Relaxed surfaces of Ge5V10C6 (P-6m2)

Miller indices refer to the conventional cell with roughly a = 3.0 Å, c = 31.1 Å. A slab's termination, or an adsorbate's site, needn't be the most stable one. Unless it was free, the lattice is the bulk crystal's, which may come from another functional.

A (0001) slab (6 C, 5 Ge and 10 V atoms), relaxed in r2SCAN:
21
Lattice="2.9899 0 0 -1.4949 2.5893 0 0 0 43.3778" pbc="T T F"
Ge 0 1.726 6.995
V 0 0 9.195
C 1.495 0.863 10.195
V 0 1.726 11.443
C 0 0 12.641
V 1.495 0.863 13.678
Ge 0 1.726 15.64
V 1.495 0.863 17.595
C 0 0 18.665
V 0 1.726 19.737
Ge 1.495 0.863 21.689
V 0 1.726 23.64
C 0 0 24.713
V 1.495 0.863 25.783
Ge 0 1.726 27.738
V 1.495 0.863 29.7
C 0 0 30.737
V 0 1.726 31.934
C 1.495 0.863 33.183
V 0 0 34.183
Ge 0 1.726 36.383

A (0001) slab with CO added as an adsorbate (19 C, 15 Ge, 1 O and 30 V atoms), relaxed in r2SCAN with the first 54 atoms held:
65
Lattice="0 5.1786 0 -4.4848 2.5893 0 0 0 43.3778" pbc="T T F"
Ge -2.99 1.726 5.745
Ge 0 1.726 5.745
Ge -1.495 4.315 5.745
V 0 0 7.945
V -1.495 2.589 7.945
V -2.99 5.179 7.945
C -1.495 0.863 8.945
C -2.99 3.452 8.945
C 0 3.452 8.945
V -2.99 1.726 10.193
V 0 1.726 10.193
V -1.495 4.315 10.193
C 0 0 11.391
C -1.495 2.589 11.391
C -2.99 5.179 11.391
V -1.495 0.863 12.428
V -2.99 3.452 12.428
V 0 3.452 12.428
Ge -2.99 1.726 14.39
Ge 0 1.726 14.39
Ge -1.495 4.315 14.39
V -1.495 0.863 16.345
V -2.99 3.452 16.345
V 0 3.452 16.345
C 0 0 17.415
C -1.495 2.589 17.415
C -2.99 5.179 17.415
V -2.99 1.726 18.487
V 0 1.726 18.487
V -1.495 4.315 18.487
Ge -1.495 0.863 20.439
Ge -2.99 3.452 20.439
Ge 0 3.452 20.439
V -2.99 1.726 22.39
V 0 1.726 22.39
V -1.495 4.315 22.39
C 0 0 23.463
C -1.495 2.589 23.463
C -2.99 5.179 23.463
V -1.495 0.863 24.533
V -2.99 3.452 24.533
V 0 3.452 24.533
Ge -2.99 1.726 26.488
Ge 0 1.726 26.488
Ge -1.495 4.315 26.488
V -1.495 0.863 28.45
V -2.99 3.452 28.45
V 0 3.452 28.45
C 0 0 29.487
C -1.495 2.589 29.487
C -2.99 5.179 29.487
V -2.99 1.726 30.684
V 0 1.726 30.684
V -1.495 4.315 30.684
C -1.495 0.863 31.914
C -2.99 3.452 31.924
C 0 3.453 31.923
V -0.014 0.008 32.936
V -1.495 2.574 32.936
V -2.977 5.186 32.936
Ge -1.494 4.21 35.005
Ge -4.398 4.37 35.004
Ge -3.08 6.954 35.001
C -1.502 0.871 36.461
O -1.497 0.868 37.622

A (0001) slab with CO added as an adsorbate (19 C, 15 Ge, 1 O and 30 V atoms), relaxed in r2SCAN with the first 54 atoms held:
65
Lattice="0 5.1786 0 -4.4848 2.5893 0 0 0 43.3778" pbc="T T F"
Ge -2.99 1.726 5.745
Ge 0 1.726 5.745
Ge -1.495 4.315 5.745
V 0 0 7.945
V -1.495 2.589 7.945
V -2.99 5.179 7.945
C -1.495 0.863 8.945
C -2.99 3.452 8.945
C 0 3.452 8.945
V -2.99 1.726 10.193
V 0 1.726 10.193
V -1.495 4.315 10.193
C 0 0 11.391
C -1.495 2.589 11.391
C -2.99 5.179 11.391
V -1.495 0.863 12.428
V -2.99 3.452 12.428
V 0 3.452 12.428
Ge -2.99 1.726 14.39
Ge 0 1.726 14.39
Ge -1.495 4.315 14.39
V -1.495 0.863 16.345
V -2.99 3.452 16.345
V 0 3.452 16.345
C 0 0 17.415
C -1.495 2.589 17.415
C -2.99 5.179 17.415
V -2.99 1.726 18.487
V 0 1.726 18.487
V -1.495 4.315 18.487
Ge -1.495 0.863 20.439
Ge -2.99 3.452 20.439
Ge 0 3.452 20.439
V -2.99 1.726 22.39
V 0 1.726 22.39
V -1.495 4.315 22.39
C 0 0 23.463
C -1.495 2.589 23.463
C -2.99 5.179 23.463
V -1.495 0.863 24.533
V -2.99 3.452 24.533
V 0 3.452 24.533
Ge -2.99 1.726 26.488
Ge 0 1.726 26.488
Ge -1.495 4.315 26.488
V -1.495 0.863 28.45
V -2.99 3.452 28.45
V 0 3.452 28.45
C 0 0 29.487
C -1.495 2.589 29.487
C -2.99 5.179 29.487
V -2.99 1.726 30.684
V 0 1.726 30.684
V -1.495 4.315 30.684
C -1.491 0.865 31.918
C 0 3.448 31.918
C -2.994 3.455 31.918
V -1.5 2.592 32.935
V -2.985 5.182 32.935
V 0 5.172 32.935
Ge 0 1.726 34.769
Ge -2.99 1.726 35.091
Ge -1.495 4.315 35.091
C 0 1.726 36.7
O 0 1.726 37.84

A (0001) slab (18 C, 15 Ge and 30 V atoms), relaxed in HSE06+D4 with the first 54 atoms held:
63
Lattice="0 5.1786 0 -4.4848 2.5893 0 0 0 43.3778" pbc="T T F"
Ge -2.99 1.726 5.745
Ge 0 1.726 5.745
Ge -1.495 4.315 5.745
V 0 0 7.945
V -1.495 2.589 7.945
V -2.99 5.179 7.945
C -1.495 0.863 8.945
C -2.99 3.452 8.945
C 0 3.452 8.945
V -2.99 1.726 10.193
V 0 1.726 10.193
V -1.495 4.315 10.193
C 0 0 11.391
C -1.495 2.589 11.391
C -2.99 5.179 11.391
V -1.495 0.863 12.428
V -2.99 3.452 12.428
V 0 3.452 12.428
Ge -2.99 1.726 14.39
Ge 0 1.726 14.39
Ge -1.495 4.315 14.39
V -1.495 0.863 16.345
V -2.99 3.452 16.345
V 0 3.452 16.345
C 0 0 17.415
C -1.495 2.589 17.415
C -2.99 5.179 17.415
V -2.99 1.726 18.487
V 0 1.726 18.487
V -1.495 4.315 18.487
Ge -1.495 0.863 20.439
Ge -2.99 3.452 20.439
Ge 0 3.452 20.439
V -2.99 1.726 22.39
V 0 1.726 22.39
V -1.495 4.315 22.39
C 0 0 23.463
C -1.495 2.589 23.463
C -2.99 5.179 23.463
V -1.495 0.863 24.533
V -2.99 3.452 24.533
V 0 3.452 24.533
Ge -2.99 1.726 26.488
Ge 0 1.726 26.488
Ge -1.495 4.315 26.488
V -1.495 0.863 28.45
V -2.99 3.452 28.45
V 0 3.452 28.45
C 0 0 29.487
C -1.495 2.589 29.487
C -2.99 5.179 29.487
V -2.99 1.726 30.684
V 0 1.726 30.684
V -1.495 4.315 30.684
C -1.495 0.863 31.907
C -2.99 3.452 31.907
C 0 3.452 31.907
V 0 0 32.876
V -1.495 2.589 32.876
V -2.99 5.179 32.876
Ge -2.99 1.726 35.064
Ge 0 1.726 35.064
Ge -1.495 4.315 35.064

A (0001) slab with CO added as an adsorbate (19 C, 15 Ge, 1 O and 30 V atoms), relaxed in HSE06+D4 with the first 54 atoms held:
65
Lattice="0 5.1786 0 -4.4848 2.5893 0 0 0 43.3778" pbc="T T F"
Ge -2.99 1.726 5.745
Ge 0 1.726 5.745
Ge -1.495 4.315 5.745
V 0 0 7.945
V -1.495 2.589 7.945
V -2.99 5.179 7.945
C -1.495 0.863 8.945
C -2.99 3.452 8.945
C 0 3.452 8.945
V -2.99 1.726 10.193
V 0 1.726 10.193
V -1.495 4.315 10.193
C 0 0 11.391
C -1.495 2.589 11.391
C -2.99 5.179 11.391
V -1.495 0.863 12.428
V -2.99 3.452 12.428
V 0 3.452 12.428
Ge -2.99 1.726 14.39
Ge 0 1.726 14.39
Ge -1.495 4.315 14.39
V -1.495 0.863 16.345
V -2.99 3.452 16.345
V 0 3.452 16.345
C 0 0 17.415
C -1.495 2.589 17.415
C -2.99 5.179 17.415
V -2.99 1.726 18.487
V 0 1.726 18.487
V -1.495 4.315 18.487
Ge -1.495 0.863 20.439
Ge -2.99 3.452 20.439
Ge 0 3.452 20.439
V -2.99 1.726 22.39
V 0 1.726 22.39
V -1.495 4.315 22.39
C 0 0 23.463
C -1.495 2.589 23.463
C -2.99 5.179 23.463
V -1.495 0.863 24.533
V -2.99 3.452 24.533
V 0 3.452 24.533
Ge -2.99 1.726 26.488
Ge 0 1.726 26.488
Ge -1.495 4.315 26.488
V -1.495 0.863 28.45
V -2.99 3.452 28.45
V 0 3.452 28.45
C 0 0 29.487
C -1.495 2.589 29.487
C -2.99 5.179 29.487
V -2.99 1.726 30.684
V 0 1.726 30.684
V -1.495 4.315 30.684
C -1.495 0.863 31.891
C -2.99 3.452 31.892
C 0 3.452 31.892
V -0.012 0.007 32.884
V -1.495 2.575 32.884
V -2.978 5.186 32.884
Ge -3.067 1.771 34.923
Ge -1.495 4.226 34.923
Ge -4.408 4.36 34.923
C -1.495 0.863 36.39
O -1.495 0.863 37.544
